Relaxed crystal structures

TaAl3 (I4/mmm), relaxed in PBE:
{"group": "I4/mmm", "cell": {"a": 3.859, "c": 8.567}, "sites": [["Ta", "2a", 0, 0, 0], ["Al", "2b", 0, 0, 0.5], ["Al", "4d", 0, 0.5, 0.25]]}

TiTaAl6 (P4/mmm), relaxed in PBE:
{"group": "P4/mmm", "cell": {"a": 3.848, "c": 8.615}, "sites": [["Ta", "1a", 0, 0, 0], ["Ti", "1d", 0.5, 0.5, 0.5], ["Al", "1b", 0, 0, 0.5], ["Al", "1c", 0.5, 0.5, 0], ["Al", "4i", 0, 0.5, 0.2511]]}

Ti3Ta2Al15 (I4/mmm), relaxed in PBE:
{"group": "I4/mmm", "cell": {"a": 3.846, "c": 43.105}, "sites": [["Ti", "2a", 0, 0, 0], ["Ti", "4e", 0, 0, 0.1999], ["Ta", "4e", 0, 0, 0.4], ["Al", "2b", 0, 0, 0.5], ["Al", "4e", 0, 0, 0.1002], ["Al", "4e", 0, 0, 0.2992], ["Al", "8g", 0, 0.5, 0.0498], ["Al", "8g", 0, 0.5, 0.1503], ["Al", "4d", 0, 0.5, 0.25]]}

Ta2V3Al15 (I4/mmm), relaxed in PBE:
{"group": "I4/mmm", "cell": {"a": 3.808, "c": 42.07}, "sites": [["V", "2a", 0, 0, 0], ["V", "4e", 0, 0, 0.2008], ["Ta", "4e", 0, 0, 0.3996], ["Al", "2b", 0, 0, 0.5], ["Al", "4e", 0, 0, 0.1005], ["Al", "4e", 0, 0, 0.2989], ["Al", "8g", 0, 0.5, 0.0491], ["Al", "8g", 0, 0.5, 0.1518], ["Al", "4d", 0, 0.5, 0.25]]}

Ti3Ta2Al12Si3 (I4/mmm), relaxed in PBE:
{"group": "I4/mmm", "cell": {"a": 3.792, "c": 42.999}, "sites": [["Ti", "2a", 0, 0, 0], ["Ti", "4e", 0, 0, 0.2001], ["Ta", "4e", 0, 0, 0.3999], ["Si", "2b", 0, 0, 0.5], ["Al", "4e", 0, 0, 0.0999], ["Si", "4e", 0, 0, 0.2999], ["Al", "8g", 0, 0.5, 0.0497], ["Al", "8g", 0, 0.5, 0.1503], ["Al", "4d", 0, 0.5, 0.25]]}

Ti3Ta2Al12Si3 (I-4m2), no spin, relaxed in PBE:
{"group": "I-4m2", "cell": {"a": 3.819, "c": 42.12}, "sites": [["Ti", "2a", 0, 0, 0], ["Ti", "4e", 0, 0, 0.2009], ["Ta", "4e", 0, 0, 0.4022], ["Al", "2b", 0, 0, 0.5], ["Al", "4e", 0, 0, 0.1017], ["Al", "4e", 0, 0, 0.2997], ["Si", "4f", 0, 0.5, 0.0491], ["Al", "4f", 0, 0.5, 0.9509], ["Al", "4f", 0, 0.5, 0.1508], ["Al", "4f", 0, 0.5, 0.8494], ["Si", "2c", 0, 0.5, 0.25], ["Al", "2d", 0, 0.5, 0.75]]}

TaV2Al3B3 (Cmcm), relaxed in PBE:
{"group": "Cmcm", "cell": {"a": 9.526, "b": 14.371, "c": 3.049}, "sites": [["Ta", "4c", 0, 0.4118, 0.25], ["V", "8g", 0.3379, 0.4166, 0.25], ["Al", "4c", 0, 0.1955, 0.25], ["Al", "8g", 0.3248, 0.1951, 0.25], ["B", "4c", 0, 0.0316, 0.25], ["B", "8g", 0.3232, 0.0314, 0.25]]}

TaAl3B5 (P-3m1), relaxed in PBE:
{"group": "P-3m1", "cell": {"a": 2.999, "c": 23.819}, "sites": [["B", "2d", "1/3", "2/3", -0.0001], ["Al", "2c", 0, 0, 0.0696], ["B", "2d", "1/3", "2/3", 0.1381], ["B", "2d", "1/3", "2/3", 0.8615], ["Ta", "2c", 0, 0, 0.2129], ["B", "2d", "1/3", "2/3", 0.2863], ["B", "2d", "1/3", "2/3", 0.7119], ["Al", "2c", 0, 0, 0.3586], ["Al", "2d", "1/3", "2/3", 0.4531]]}

TaAl2B6 (P6/mmm), no spin, relaxed in PBE:
{"group": "P6/mmm", "cell": {"a": 3.004, "c": 10.152}, "sites": [["Ta", "1a", 0, 0, 0], ["Al", "2e", 0, 0, 0.3364], ["B", "4h", "1/3", "2/3", 0.1753], ["B", "2d", "1/3", "2/3", 0.5]]}

TaV2Al3Si3 (C2), relaxed in PBE:
{"group": "C2", "cell": {"a": 4.787, "b": 8.265, "c": 6.604, "beta": 89.42}, "sites": [["Ta", "2a", 0, 0, 0], ["Al", "2a", 0, 0.3404, 0], ["Si", "2a", 0, 0.6716, 0], ["V", "4c", 0.2755, 0.2807, 0.3291], ["Al", "4c", 0.2575, 0.6108, 0.3409], ["Si", "4c", 0.2645, 0.9367, 0.3393]]}

Ti3TaAl4 (I4/mmm), relaxed in PBE:
{"group": "I4/mmm", "cell": {"a": 5.649, "c": 8.189}, "sites": [["Ta", "2a", 0, 0, 0], ["Ti", "2b", 0, 0, 0.5], ["Ti", "4c", 0, 0.5, 0], ["Al", "8f", 0.25, 0.25, 0.25]]}

Ti3Ta2Al15 (Fmmm), relaxed in PBE:
{"group": "Fmmm", "cell": {"a": 27.201, "b": 5.44, "c": 8.619}, "sites": [["Ti", "4a", 0, 0, 0], ["Ti", "8g", 0.1999, 0, 0], ["Ta", "8g", 0.3999, 0, 0], ["Al", "4b", 0, 0, 0.5], ["Al", "8g", 0.0999, 0, 0], ["Al", "8g", 0.299, 0, 0], ["Al", "8f", 0.25, 0.25, 0.25], ["Al", "16l", 0.0499, 0.25, 0.25], ["Al", "16l", 0.1502, 0.25, 0.25]]}

Ta2Cr3Al15 (Fmmm), relaxed in PBE:
{"group": "Fmmm", "cell": {"a": 26.975, "b": 5.404, "c": 8.313}, "sites": [["Cr", "4a", 0, 0, 0], ["Cr", "8g", 0.1977, 0, 0], ["Ta", "8g", 0.3992, 0, 0], ["Al", "4b", 0, 0, 0.5], ["Al", "8g", 0.0998, 0, 0], ["Al", "8g", 0.2959, 0, 0], ["Al", "8f", 0.25, 0.25, 0.25], ["Al", "16l", 0.0498, 0.25, 0.25], ["Al", "16l", 0.1509, 0.25, 0.25]]}
